Orthorhombic MgHf2In3 from first principles

The starting structure is a guess, made by putting other elements into another crystal's structure, and relaxing or resizing it with learned potentials.

How was it computed?
Our DFT code relaxed the cell in r2SCAN, with our DFT code's soft PAW datasets, plane waves to 500 eV, Gaussian smearing of 0.1 eV. A copy was also relaxed with PBEsol (our DFT code) and the machine-learned potential PET-OMAD-S.

Computing times, on virtual CPUs of a shared Intel Xeon server
Method | k-points | One run
r2SCAN (our DFT code) | 10×10×9 | 2.9 min on 1 CPU
r2SCAN (VASP) | 10×10×9 | not given
PBEsol (our DFT code) | 10×10×9 | 2.1 min on 1 CPU
r2SCAN+SOC (our DFT code) | 10×10×9 | 1.9 min on 4 CPUs
HSE06 (our DFT code) | 10×10×9 | 2.1 min on 16 CPUs
PET-OMAD-S | n/a | under 1 s on 1 CPU
One run is the wall time to compute the 6-atom cell from scratch, at fixed geometry with those k-points, plus any analysis of its bands, orbitals and charges, which differs between methods.

The density of states is a broadened average over interpolated bands, and can be 20% or more from the value at the Fermi level itself.

What does the calculation predict?
Formation energy (eV/atom): r2SCAN gives −0.252, PBEsol gives −0.223, PET-OMAD-S gives −0.214
Volume per atom (Å³): r2SCAN gives 21.31, PBEsol gives 20.86, PET-OMAD-S gives 20.90
Bulk modulus (GPa): PBEsol gives 91, PET-OMAD-S gives 84
Density of states at E_F (states/eV per atom): r2SCAN gives 0.34, PBEsol gives 0.37
Shear modulus (GPa): PBEsol gives 54, PET-OMAD-S gives 46
Debye temperature from elasticity (K): PBEsol gives 284, PET-OMAD-S gives 262
Highest phonon at Γ (cm⁻¹): PBEsol gives 243, PET-OMAD-S gives 234

It has no band gap in r2SCAN, and the states at the Fermi level are mainly Hf d and In p. It has none in HSE06 either.

What is known of its stability?
At 0 K, PBEsol finds no imaginary vibration at the zone centre.

Where are the atoms?
The crystal is orthorhombic (Cmmm). Its primitive cell in POSCAR format:
MgHf2In3
1.0
2.0991 -6.8323 0
2.0991 6.8323 0
0 0 4.458
Mg In Hf
1 3 2
Direct
0 0 0
0.5 0.5 0.5
0.6697 0.3303 0
0.3303 0.6697 0
0.8368 0.1632 0.5
0.1632 0.8368 0.5